Relaxed structures from a DFT study of a Si dangling bond (backed by two Ge and one Si) near the interface of HfO2/SiO2 on Si0.75Ge0.25(001) strained to Si

They can include metastable forms and reference structures, such as a clean host or a free molecule. Learned potentials proposed many of the starting structures, and made any amorphous part.

A reaction's end (Ge22H6Hf33NO130Si100, net moment 1 μB), relaxed in r2SCAN:
292
Lattice="10.8885 0 0 0 10.8885 0 1.0626 -0.3853 38.1647" pbc="T T T"
O 2.793 2.801 0.065
O 8.357 8.079 0.11
Si 4.037 3.858 0.233
H 10.596 5.651 0.161
Si 9.482 9.259 0.212
Si 2.074 7.114 0.299
Si 4.113 9.444 0.304
Si 1.588 1.738 0.351
Si 7.201 6.978 0.422
Si 7.542 1.847 0.507
Si 9.182 3.623 0.479
Si 0.265 8.144 1.499
Si 8.519 0.047 1.612
Ge 2.836 0.072 1.564
Si 5.667 2.769 1.589
Si 3.089 5.521 1.64
Ge 5.601 8.199 1.641
Ge 0.049 2.738 1.781
Ge 8.254 5.369 1.772
Si 4.297 1.396 2.945
Ge 1.556 4.214 2.988
Si 9.797 6.789 2.958
Si 1.529 9.525 2.981
Ge 7.035 9.628 2.971
Si 6.879 4.068 3.146
Si 4.346 6.818 3.119
Si 9.75 1.277 3.171
Si 5.616 0.049 4.372
Ge 2.933 2.75 4.362
Si 8.335 2.705 4.412
Si 0.197 5.508 4.428
Si 2.914 8.201 4.374
Ge 8.406 8.17 4.352
Si 0.258 -0.046 4.47
Si 5.642 5.478 4.524
Si 1.585 1.373 5.8
Si 6.975 1.371 5.758
Si 4.251 4.116 5.796
Si 9.725 4.091 5.767
Si 7.043 6.833 5.823
Si 1.562 6.854 5.753
Si 9.745 9.522 5.781
Si 4.288 9.554 5.767
Ge 8.353 0.005 7.139
Ge 5.608 2.721 7.145
Si 2.964 0.048 7.162
Si 0.201 2.734 7.155
Ge 2.896 5.487 7.168
Si 8.409 5.471 7.166
Ge 11.069 8.147 7.173
Si 5.657 8.197 7.164
Si 9.732 1.374 8.526
Si 1.533 4.106 8.549
Ge 6.996 4.123 8.54
Si 4.312 6.825 8.545
Ge 1.569 9.571 8.54
Si 4.289 1.374 8.586
Si 9.72 6.797 8.598
Si 7.005 9.538 8.563
Si 5.686 0.03 9.934
Si 11.033 0.004 9.909
Si 2.941 2.795 9.9
Si 5.628 5.471 9.943
Si 8.357 8.183 9.942
Ge 8.352 2.702 9.95
Si 11.088 5.447 9.952
Ge 2.959 8.179 9.957
Si 1.548 1.397 11.134
Si 9.695 4.113 11.289
Si 1.556 6.807 11.327
Si 6.98 6.83 11.29
Si 4.368 9.564 11.291
Si 6.996 1.344 11.398
Si 4.303 4.115 11.356
Si 9.691 9.544 11.352
Ge 2.952 0.107 12.511
Ge 11.05 2.658 12.549
Si 2.97 5.533 12.705
Ge 8.327 5.475 12.697
Si 11.09 8.18 12.683
Si 8.331 -0.025 12.8
Si 5.653 2.731 12.763
Ge 5.676 8.19 12.752
Ge 1.557 4.071 13.89
Si 1.639 9.594 13.879
Si 4.281 1.33 14.081
Si 9.762 1.317 14.07
Si 9.737 6.848 14.082
Si 6.977 4.1 14.163
Si 4.23 6.908 14.189
Ge 7.028 9.522 14.353
Si 2.633 2.499 15.235
Si 10.911 5.209 15.238
Si 0.539 0.173 15.304
Si 8.704 2.967 15.324
Si 3.251 8.765 15.357
Si 5.046 10.415 15.406
Si 5.833 5.754 15.451
Si 8.245 7.83 15.63
O 1.562 1.371 15.752
O 9.81 4.099 15.809
O 7.056 6.746 15.896
H 0.79 5.818 16.346
O 3.062 3.298 16.584
O 8.164 2.193 16.663
O 11.178 10.24 16.711
H 5.282 -0.042 16.815
O 2.464 8.641 16.828
O 5.111 5.4 16.874
O 8.89 8.07 17.13
Si 1.265 9.355 17.681
Si 2.588 3.374 18.126
O 6.465 3.539 18.065
Si 7.852 2.708 18.163
O 1.062 3.966 18.238
O 10.024 5.901 18.169
Si 5.306 4.646 18.279
Si 9.778 7.491 18.365
O 11.21 8.244 18.387
O 9.219 3.458 18.661
O 2.679 1.896 18.752
O 3.818 4.215 18.8
Si 10.496 4.479 18.81
O 1.952 10.257 18.839
O 7.452 1.486 19.119
O 5.939 5.573 19.452
Si 2.056 0.748 19.682
O 8.996 7.73 19.798
O 11.442 1.268 20.048
O 6.658 10.062 20.142
Si 7.523 0.538 20.41
O 10.721 4.722 20.384
O 9.117 0.244 20.611
O 2.915 0.559 21.035
Si 6.376 5.178 20.962
Si 10.382 1.022 21.216
O 7.821 4.522 21.24
Si 9.186 7.98 21.391
Hf 5.99 8.787 21.466
O 5.274 4.144 21.593
O 6.371 6.648 21.673
O 7.059 1.208 21.799
O 3.241 5.744 21.825
O 10.353 8.944 21.758
Hf 9.708 4.453 21.986
O 10.022 2.405 22.063
O 4.14 8.218 22.053
O 9.313 6.569 22.244
O 7.843 8.558 22.217
O 2.839 3.129 22.324
Si 3.878 4.351 22.349
O 1.539 7.684 22.313
O 11.044 0.272 22.496
Si 3.002 7.171 22.533
O 5.386 10.263 22.732
Hf 3.134 1.02 22.942
O 11.282 4.803 23.307
Hf 0.684 9.223 23.287
Hf 7.569 6.621 23.492
O 2.577 9.942 23.451
Hf 6.567 0.838 23.686
O 4.889 1.943 23.738
O 1.582 1.802 23.898
O 3.831 4.583 24.009
O 6.458 4.992 23.98
Hf 10.426 1.528 24.115
O 8.849 4.851 24.112
O 8.398 1.968 24.164
O 3.334 7.19 24.209
O 5.869 7.598 24.206
Hf 1.835 3.816 24.332
Hf 4.431 9.178 24.281
O 11.452 7.815 24.822
Hf 10.419 6.02 24.89
O 8.719 7.438 24.946
O 10.626 10.59 24.892
O 6.211 10.134 25.046
Hf 5.027 5.907 25.144
O 3.705 0.323 25.218
Hf 7.493 3.592 25.17
O 10.988 3.061 25.418
O 1.368 5.466 25.628
O 6.569 1.658 25.701
Hf 4.529 2.185 25.874
O 2.705 2.999 26.061
O 5.577 3.996 26.093
Hf 2.146 7.302 26.17
O 3.704 8.758 26.187
O 6.689 6.257 26.483
O 3.749 6.007 26.671
O 8.595 9.754 26.678
O 9.778 5.981 26.767
Hf 6.812 -0.257 26.907
Hf 8.289 7.57 26.938
Hf 10.513 10.407 26.945
O 1.444 0.762 27.009
O 1.269 9.105 27.028
O 7.985 3.742 27.065
Hf 3.01 10.461 27.058
O 9.913 1.439 27.189
Hf 0.928 2.702 27.314
O 4.678 0.88 27.51
O 6.485 8.803 27.708
Hf 6.497 4.9 28.048
O 1.933 6.889 28.232
O 9.961 7.927 28.182
O 7.254 1.119 28.344
O 10.377 3.899 28.36
Hf 8.865 2.479 28.532
O 2.226 3.777 28.482
O 4.89 3.659 28.616
Hf 3.367 5.456 28.656
O 8.011 6.154 28.708
Hf 9.943 5.839 28.908
O 5.214 6.376 29.007
O 2.756 9.707 29.023
O 10.605 10.319 29.031
Hf 0.819 8.496 29.135
Hf 5.586 1.867 29.356
O 0.906 1.852 29.508
Hf 5.764 8.313 29.537
O 7.283 3.448 29.56
O 5.402 10.472 29.812
O 3.715 1.493 30.049
O 11.057 6.918 30.275
O 9.262 1.862 30.429
Hf 2.34 2.951 30.36
O 2.892 5.095 30.545
O 7.378 8.19 30.522
Hf 10.879 0.472 30.743
Hf 3.598 10.352 30.666
O 9.525 4.647 30.899
O 4.396 8.454 31.03
O 0.898 9.344 31.045
O 5.832 2.483 31.396
Hf 7.912 3.217 31.547
O 1.927 0.843 31.751
O 1.042 3.669 31.819
Si 10.564 4.488 32.115
Si 7.703 8.383 32.092
O 3.486 3.36 32.232
O 7.057 4.902 32.225
Hf 11.155 7.848 32.297
O 9.864 0.077 32.442
O 2.387 7.19 32.407
O 9.162 7.822 32.364
O 7.448 9.927 32.472
Hf 2.504 5.165 32.621
Si 4.815 2.577 32.674
O 7.788 1.68 32.777
O 11.223 5.793 32.79
O 3.193 9.816 32.833
O 6.489 7.564 32.902
O 4.238 1.093 33.04
Si 8.389 0.224 33.087
Si 2.726 0.451 33.136
O 4.712 5.922 33.098
Hf 4.058 7.938 33.081
O 9.742 3.571 33.217
Si 6.363 5.912 33.241
O 5.418 3.287 34.012
O 11.198 8.694 34.093
O 1.886 0.744 34.449
O 2.441 5.201 34.592
O 7.186 5.808 34.649
O 8.23 0.041 34.71
Si 9.935 3.385 34.87
O 3.423 7.641 34.95
O 11.459 2.842 35.266
O 8.707 2.496 35.362
O 9.272 7.423 35.392
O 3.444 2.516 35.472
Si 5.08 2.763 35.539
O 9.632 4.87 35.455
Si 10.758 8.12 35.526
Si 1.926 1.899 35.591
Si 8.47 6.035 35.624
Si 2.475 6.477 35.586
Si 7.765 1.213 35.727
O 6.146 1.518 35.676
O 11.836 6.959 35.893
O 5.418 3.767 36.778
O 10.808 9.191 36.77
H 10.996 4.979 36.861
O 2.927 5.919 37.05
O 1.852 1.22 37.054
O 7.858 5.972 37.121
O 8.136 0.801 37.227
H 1.446 4.171 37.338
H 5.84 9.647 37.276
N 11.437 4.522 37.662
O 4.064 7.969 37.954

A reaction's end (Ge22H6Hf33NO130Si100, net moment 1 μB), relaxed in r2SCAN:
292
Lattice="10.8885 0 0 0 10.8885 0 1.0626 -0.3853 38.1647" pbc="T T T"
O 2.82 2.739 0.056
O 8.321 8.123 0.143
Si 4.001 3.861 0.207
Si 2.068 7.209 0.228
Si 9.467 9.283 0.202
Si 1.555 1.745 0.327
Si 4.101 9.483 0.28
Si 7.209 6.967 0.407
Si 7.562 1.895 0.455
Si 9.264 3.712 0.561
H 1.459 5.356 0.981
Si 0.274 8.172 1.493
Ge 2.82 0.086 1.573
Si 8.486 0.077 1.619
Si 5.683 2.81 1.592
Si 2.928 5.477 1.583
Ge 5.552 8.161 1.605
Ge 8.27 5.418 1.822
Ge 0.079 2.727 1.852
Si 4.323 1.386 2.945
Si 9.844 6.797 2.964
Si 1.515 9.542 2.992
Ge 7.011 9.59 2.95
Ge 1.596 4.113 3.134
Si 4.271 6.797 3.089
Si 9.736 1.264 3.203
Si 6.883 4.094 3.174
Ge 8.419 8.161 4.346
Si 5.621 0.021 4.37
Si 8.328 2.708 4.447
Si 2.895 8.201 4.382
Ge 2.99 2.675 4.456
Si 0.206 5.493 4.455
Si 5.6 5.474 4.524
Si 0.243 10.836 4.498
Si 1.582 1.335 5.847
Si 6.968 1.352 5.768
Si 4.267 4.104 5.844
Si 9.723 4.089 5.794
Si 1.562 6.845 5.776
Si 7.03 6.827 5.811
Si 4.282 9.541 5.775
Si 9.733 9.511 5.802
Si 2.961 0.013 7.196
Ge 8.35 -0.003 7.158
Si 0.204 2.728 7.176
Ge 5.622 2.705 7.176
Ge 2.895 5.478 7.192
Si 8.393 5.467 7.175
Ge 11.062 8.135 7.191
Si 5.656 8.189 7.169
Si 9.734 1.362 8.543
Si 4.286 1.359 8.604
Si 1.533 4.097 8.571
Ge 7.005 4.109 8.564
Si 4.318 6.814 8.56
Si 9.711 6.786 8.611
Ge 1.566 9.543 8.57
Si 7.001 9.526 8.576
Si 5.684 0.017 9.949
Si 11.033 -0.01 9.927
Si 2.941 2.783 9.917
Ge 8.362 2.69 9.971
Si 11.083 5.438 9.966
Si 5.629 5.458 9.959
Ge 2.962 8.158 9.979
Si 8.353 8.174 9.956
Si 1.548 1.385 11.149
Si 9.699 4.103 11.308
Si 1.555 6.791 11.344
Si 6.98 6.819 11.303
Si 4.368 9.552 11.306
Si 6.997 1.332 11.411
Si 4.304 4.103 11.371
Si 9.689 9.533 11.367
Ge 2.953 0.096 12.525
Ge 11.053 2.647 12.564
Si 2.97 5.519 12.72
Ge 8.327 5.465 12.71
Si 11.09 8.169 12.695
Si 8.331 -0.036 12.814
Si 5.655 2.719 12.776
Ge 5.676 8.18 12.764
Ge 1.559 4.058 13.905
Si 1.639 9.584 13.891
Si 4.283 1.318 14.093
Si 9.763 1.306 14.082
Si 9.738 6.837 14.093
Si 6.977 4.091 14.175
Si 4.229 6.899 14.198
Ge 7.027 9.511 14.365
Si 2.636 2.487 15.247
Si 10.913 5.2 15.249
Si 0.539 0.163 15.316
Si 8.705 2.957 15.333
Si 3.25 8.755 15.368
Si 5.047 10.403 15.418
Si 5.831 5.746 15.459
Si 8.245 7.82 15.637
O 1.565 1.36 15.762
O 9.811 4.089 15.816
O 7.056 6.736 15.903
H 0.795 5.811 16.353
O 3.066 3.29 16.59
O 8.164 2.182 16.668
O 11.177 10.228 16.72
H 5.284 -0.055 16.827
O 2.463 8.628 16.837
O 5.101 5.396 16.876
O 8.893 8.064 17.132
Si 1.265 9.344 17.691
Si 2.588 3.365 18.133
O 6.465 3.541 18.056
Si 7.848 2.704 18.167
O 1.061 3.956 18.238
O 10.022 5.891 18.163
Si 5.303 4.642 18.282
Si 9.778 7.481 18.369
O 11.211 8.231 18.393
O 9.218 3.45 18.662
O 2.682 1.886 18.752
O 3.817 4.209 18.805
Si 10.495 4.472 18.811
O 1.954 10.248 18.844
O 7.437 1.485 19.12
O 5.94 5.572 19.447
Si 2.058 0.741 19.687
O 8.991 7.721 19.795
O 11.444 1.264 20.045
O 6.657 10.057 20.136
Si 7.521 0.532 20.408
O 10.724 4.722 20.382
O 9.117 0.243 20.594
O 2.917 0.552 21.037
Si 6.378 5.178 20.959
Si 10.379 1.02 21.21
O 7.823 4.52 21.229
Si 9.187 7.978 21.387
Hf 5.989 8.787 21.467
O 5.275 4.144 21.585
O 6.375 6.649 21.665
O 10.357 8.942 21.741
O 7.065 1.199 21.799
O 3.241 5.743 21.814
Hf 9.706 4.45 21.984
O 4.137 8.216 22.033
O 10.019 2.404 22.053
O 9.315 6.568 22.239
O 7.847 8.56 22.213
O 2.843 3.125 22.317
Si 3.879 4.35 22.34
O 1.538 7.682 22.303
O 11.034 0.268 22.49
Si 3.002 7.17 22.52
O 5.379 10.266 22.728
Hf 3.14 1.018 22.945
O 11.283 4.801 23.297
Hf 0.683 9.221 23.278
O 2.574 9.939 23.445
Hf 7.572 6.623 23.487
Hf 6.568 0.836 23.686
O 4.895 1.948 23.735
O 1.58 1.799 23.886
O 3.83 4.585 23.998
O 6.459 4.993 23.964
Hf 10.424 1.525 24.11
O 8.85 4.851 24.103
O 8.398 1.968 24.156
O 3.336 7.192 24.196
O 5.869 7.603 24.19
Hf 1.836 3.814 24.322
Hf 4.428 9.179 24.276
O 11.454 7.814 24.812
Hf 10.422 6.02 24.881
O 8.724 7.444 24.934
O 10.623 10.586 24.884
O 6.209 10.133 25.041
Hf 5.028 5.908 25.129
O 3.706 0.326 25.204
Hf 7.494 3.593 25.159
O 10.989 3.06 25.406
O 1.37 5.466 25.617
O 6.571 1.656 25.698
Hf 4.533 2.187 25.872
O 2.707 2.997 26.049
O 5.579 3.998 26.076
Hf 2.146 7.302 26.16
O 3.705 8.759 26.18
O 6.693 6.254 26.461
O 3.751 6.009 26.657
O 8.591 9.76 26.669
O 9.779 5.981 26.754
Hf 6.806 -0.256 26.905
Hf 8.288 7.574 26.925
Hf 10.509 10.406 26.939
O 1.442 0.761 26.99
O 1.268 9.105 27.016
Hf 3.005 10.46 27.048
O 7.988 3.742 27.052
O 9.913 1.44 27.18
Hf 0.927 2.701 27.303
O 4.681 0.873 27.5
O 6.487 8.794 27.69
Hf 6.5 4.899 28.03
O 1.937 6.891 28.223
O 9.962 7.934 28.163
O 7.259 1.12 28.338
O 10.381 3.899 28.343
Hf 8.869 2.483 28.526
O 2.229 3.777 28.467
O 4.894 3.647 28.588
Hf 3.368 5.456 28.641
O 8.007 6.164 28.687
Hf 9.94 5.84 28.893
O 5.22 6.365 28.989
O 2.746 9.716 29.012
O 10.606 10.322 29.022
Hf 0.818 8.499 29.125
Hf 5.592 1.872 29.345
O 0.915 1.846 29.49
O 7.284 3.453 29.548
Hf 5.773 8.302 29.52
O 5.412 10.46 29.793
O 3.724 1.488 30.041
Hf 2.347 2.947 30.342
O 11.053 6.92 30.258
O 9.267 1.869 30.422
O 2.914 5.086 30.531
O 7.386 8.195 30.509
Hf 3.611 10.348 30.648
Hf 10.886 0.473 30.736
O 9.511 4.666 30.849
O 4.387 8.435 30.992
O 0.886 9.343 31.036
O 5.827 2.504 31.381
Hf 7.912 3.22 31.544
O 1.928 0.843 31.756
O 1.029 3.679 31.766
Si 10.548 4.49 32.065
Si 7.697 8.38 32.083
O 3.466 3.348 32.229
O 7.069 4.906 32.236
Hf 11.145 7.845 32.285
O 9.857 0.076 32.424
O 2.371 7.181 32.374
O 9.152 7.811 32.362
O 7.442 9.922 32.473
Hf 2.48 5.156 32.6
Si 4.809 2.581 32.658
O 7.768 1.675 32.766
O 11.206 5.785 32.762
O 3.216 9.81 32.793
O 6.472 7.564 32.878
O 4.255 1.089 33.022
Hf 4.047 7.922 33.049
Si 8.385 0.224 33.071
Si 2.746 0.437 33.128
O 9.711 3.553 33.137
O 4.703 5.913 33.08
Si 6.35 5.915 33.236
O 5.414 3.3 33.992
O 11.186 8.693 34.08
O 1.958 0.672 34.481
O 2.425 5.204 34.567
O 8.247 0.056 34.698
O 7.142 5.844 34.664
Si 9.969 3.398 34.801
O 3.384 7.649 34.905
O 11.489 2.783 35.024
O 9.62 4.902 35.298
O 8.765 2.511 35.376
O 9.243 7.452 35.395
Si 1.922 1.908 35.546
O 3.45 2.513 35.457
Si 5.079 2.773 35.516
Si 10.742 8.123 35.514
Si 8.475 6.037 35.583
Si 2.445 6.481 35.555
Si 7.791 1.241 35.698
O 6.175 1.554 35.66
O 11.808 6.956 35.883
O 5.399 3.776 36.766
O 10.796 9.195 36.764
O 1.801 1.281 37.041
H 10.887 4.918 37.001
O 2.93 5.963 37.017
O 7.937 5.913 37.113
O 8.146 0.815 37.204
H 5.886 9.737 37.313
N 11.208 4.073 37.448
H 1.325 4.115 37.538
O 4.037 8.072 37.837

A reaction's end (Ge22H6Hf33NO130Si100, net moment 1 μB), relaxed in HSE06:
292
Lattice="10.8885 0 0 0 10.8885 0 1.0626 -0.3853 38.1647" pbc="T T T"
O 2.795 2.79 0.091
O 8.357 8.075 0.137
Si 4.035 3.846 0.248
H 10.56 5.658 0.191
Si 9.483 9.25 0.226
Si 2.066 7.109 0.307
Si 4.103 9.437 0.313
Si 1.591 1.728 0.365
Si 7.2 6.976 0.436
Si 7.544 1.849 0.528
Si 9.179 3.623 0.515
Si 0.263 8.137 1.514
Si 8.519 0.041 1.62
Ge 2.835 0.064 1.581
Si 5.666 2.765 1.607
Si 3.086 5.516 1.646
Ge 5.594 8.195 1.65
Ge 0.05 2.73 1.796
Ge 8.245 5.367 1.796
Si 4.298 1.388 2.958
Ge 1.555 4.211 2.996
Si 9.797 6.784 2.971
Si 1.526 9.517 2.993
Ge 7.032 9.625 2.977
Si 4.342 6.81 3.127
Si 9.747 1.268 3.181
Si 6.872 4.061 3.163
Si 5.614 0.044 4.38
Ge 2.932 2.745 4.368
Si 8.334 2.699 4.415
Si 0.194 5.501 4.436
Si 2.913 8.195 4.38
Ge 8.403 8.166 4.356
Si 5.637 5.473 4.535
Si 0.256 10.835 4.478
Si 1.582 1.368 5.804
Si 6.974 1.366 5.76
Si 4.247 4.112 5.802
Si 9.722 4.085 5.77
Si 1.56 6.849 5.755
Si 7.04 6.829 5.828
Si 4.286 9.549 5.771
Si 9.742 9.518 5.785
Ge 8.351 0.001 7.14
Ge 5.606 2.716 7.146
Si 2.963 0.044 7.162
Si 0.199 2.729 7.155
Ge 2.892 5.483 7.17
Si 8.408 5.466 7.166
Ge 11.066 8.142 7.174
Si 5.655 8.193 7.165
Si 9.731 1.369 8.525
Si 1.529 4.1 8.548
Ge 6.994 4.119 8.538
Si 4.312 6.821 8.543
Ge 1.567 9.567 8.539
Si 4.287 1.369 8.586
Si 9.718 6.791 8.598
Si 7.003 9.533 8.562
Si 5.685 0.026 9.93
Si 11.03 0 9.904
Ge 8.351 2.697 9.947
Si 2.939 2.792 9.895
Si 11.087 5.442 9.949
Si 5.624 5.467 9.938
Si 8.355 8.179 9.937
Ge 2.958 8.176 9.954
Si 1.545 1.393 11.123
Si 4.301 4.112 11.348
Si 9.694 4.111 11.282
Si 1.555 6.803 11.321
Si 6.976 6.827 11.278
Si 9.689 9.54 11.343
Si 4.37 9.561 11.285
Si 6.993 1.339 11.394
Ge 2.951 0.106 12.499
Ge 11.048 2.652 12.538
Si 2.973 5.534 12.694
Ge 8.323 5.474 12.684
Ge 5.678 8.186 12.742
Si 11.087 8.176 12.671
Si 8.33 -0.031 12.789
Si 5.649 2.728 12.753
Ge 1.557 4.07 13.872
Si 1.638 9.59 13.863
Si 4.279 1.328 14.068
Si 9.759 1.311 14.057
Si 6.973 4.099 14.147
Si 9.732 6.847 14.068
Si 4.232 6.906 14.18
Ge 7.029 9.516 14.341
Si 2.63 2.497 15.22
Si 10.902 5.204 15.214
Si 0.54 0.171 15.284
Si 8.697 2.962 15.305
Si 3.252 8.766 15.337
Si 5.838 5.753 15.441
Si 5.046 10.411 15.383
Si 8.246 7.827 15.622
O 1.558 1.371 15.721
O 9.799 4.096 15.774
O 7.058 6.744 15.88
H 0.771 5.807 16.33
O 8.16 2.196 16.647
O 3.049 3.292 16.572
O 11.189 10.244 16.693
H 5.282 -0.051 16.793
O 2.473 8.65 16.811
O 5.124 5.393 16.863
O 8.894 8.063 17.119
Si 1.274 9.362 17.662
Si 7.857 2.71 18.148
Si 2.583 3.376 18.113
O 6.467 3.534 18.059
O 1.065 3.979 18.233
O 10.039 5.911 18.168
Si 5.31 4.639 18.268
Si 9.789 7.499 18.354
O 11.218 8.252 18.364
O 9.219 3.471 18.632
O 2.663 1.903 18.744
O 3.821 4.21 18.778
Si 10.497 4.485 18.801
O 1.957 10.262 18.822
O 7.469 1.491 19.111
O 5.937 5.56 19.447
Si 2.051 0.749 19.67
O 9.019 7.745 19.79
O 11.435 1.252 20.043
O 6.655 10.071 20.13
Si 7.522 0.542 20.402
O 10.707 4.709 20.376
O 9.112 0.244 20.615
O 2.911 0.571 21.021
Si 6.367 5.178 20.961
Si 10.379 1.019 21.214
O 7.807 4.527 21.25
Si 9.188 7.977 21.386
Hf 5.987 8.788 21.447
O 5.261 4.156 21.595
O 6.358 6.649 21.664
O 7.053 1.208 21.788
O 3.234 5.757 21.834
O 10.342 8.938 21.788
Hf 9.699 4.453 21.983
O 10.022 2.402 22.058
O 4.145 8.224 22.053
O 9.305 6.563 22.231
O 7.836 8.545 22.196
O 2.836 3.145 22.331
O 1.548 7.704 22.314
Si 3.872 4.366 22.354
O 11.04 0.272 22.494
Si 3.006 7.185 22.536
O 5.41 10.247 22.733
Hf 3.119 1.032 22.927
O 11.263 4.798 23.311
Hf 0.69 9.232 23.294
O 2.588 9.956 23.445
Hf 7.562 6.623 23.482
Hf 6.566 0.842 23.676
O 4.875 1.926 23.729
O 1.574 1.816 23.883
O 3.828 4.593 24.01
O 6.456 4.999 23.99
Hf 10.426 1.539 24.107
O 8.84 4.857 24.108
O 8.394 1.976 24.162
O 3.336 7.203 24.209
O 5.868 7.596 24.213
Hf 1.83 3.825 24.336
Hf 4.436 9.185 24.283
O 11.45 7.823 24.824
Hf 10.412 6.027 24.886
O 8.713 7.43 24.94
O 10.631 10.608 24.895
O 6.21 10.148 25.049
O 3.701 0.324 25.233
Hf 7.487 3.599 25.176
Hf 5.028 5.908 25.153
O 10.992 3.057 25.42
O 1.362 5.478 25.616
O 6.56 1.669 25.683
Hf 4.523 2.18 25.862
O 2.701 3.001 26.054
O 5.572 3.999 26.097
Hf 2.144 7.308 26.172
O 3.697 8.766 26.185
O 6.686 6.26 26.492
O 3.742 6.016 26.674
O 8.602 9.757 26.678
O 9.775 5.989 26.764
Hf 6.821 -0.252 26.906
Hf 8.292 7.569 26.938
Hf 10.52 10.42 26.948
O 1.448 0.765 27.021
O 1.27 9.112 27.035
O 7.974 3.743 27.072
Hf 3.011 10.462 27.069
O 9.92 1.447 27.204
Hf 0.927 2.703 27.318
O 4.681 0.894 27.509
O 6.499 8.816 27.717
Hf 6.498 4.908 28.057
O 1.93 6.89 28.23
O 9.964 7.921 28.183
O 7.25 1.13 28.337
O 10.375 3.904 28.362
Hf 8.863 2.488 28.538
O 2.229 3.776 28.485
O 4.896 3.675 28.635
Hf 3.368 5.459 28.657
O 8.014 6.161 28.707
Hf 9.946 5.847 28.904
O 5.208 6.39 29.008
O 2.76 9.706 29.034
O 10.61 10.317 29.029
Hf 0.819 8.499 29.137
Hf 5.585 1.872 29.358
O 0.907 1.857 29.524
Hf 5.771 8.324 29.544
O 7.284 3.448 29.57
O 5.399 10.475 29.805
O 3.72 1.497 30.057
O 11.055 6.921 30.275
O 9.254 1.854 30.427
Hf 2.345 2.957 30.364
O 2.885 5.092 30.543
O 7.378 8.207 30.537
Hf 10.877 0.471 30.744
Hf 3.604 10.359 30.674
O 9.535 4.629 30.921
O 4.413 8.472 31.046
O 0.885 9.343 31.045
O 5.842 2.474 31.408
Hf 7.916 3.215 31.556
O 1.932 0.832 31.756
O 1.059 3.669 31.832
Si 10.579 4.479 32.13
Si 7.713 8.39 32.103
O 3.503 3.37 32.227
O 7.066 4.897 32.248
Hf 11.159 7.846 32.302
O 9.871 0.083 32.447
O 2.401 7.194 32.414
O 9.17 7.827 32.364
O 7.462 9.929 32.496
Hf 2.516 5.17 32.623
Si 4.819 2.576 32.679
O 7.805 1.683 32.789
O 11.24 5.792 32.783
O 3.203 9.82 32.841
O 6.506 7.566 32.913
O 4.233 1.098 33.04
Si 8.403 0.229 33.102
Si 2.727 0.45 33.142
O 4.731 5.934 33.109
Hf 4.068 7.941 33.093
O 9.774 3.569 33.242
Si 6.379 5.918 33.254
O 5.412 3.276 34.024
O 11.195 8.683 34.102
O 1.891 0.747 34.455
O 2.454 5.212 34.592
O 8.247 0.047 34.724
O 7.198 5.816 34.662
Si 9.956 3.382 34.891
O 3.436 7.642 34.96
O 11.476 2.838 35.293
O 8.734 2.489 35.382
O 9.285 7.412 35.41
O 3.456 2.497 35.491
O 9.636 4.863 35.475
Si 10.767 8.113 35.538
Si 1.938 1.888 35.608
Si 5.088 2.75 35.551
Si 8.478 6.031 35.64
Si 2.487 6.479 35.592
Si 7.782 1.216 35.741
O 6.165 1.519 35.68
O 11.85 6.96 35.897
O 5.42 3.746 36.796
O 10.814 9.176 36.787
H 10.961 4.971 36.894
O 1.867 1.203 37.066
O 2.924 5.919 37.058
O 7.866 5.97 37.135
O 8.139 0.813 37.245
H 5.826 9.64 37.284
H 1.422 4.186 37.369
N 11.411 4.526 37.694
O 4.049 7.968 37.971
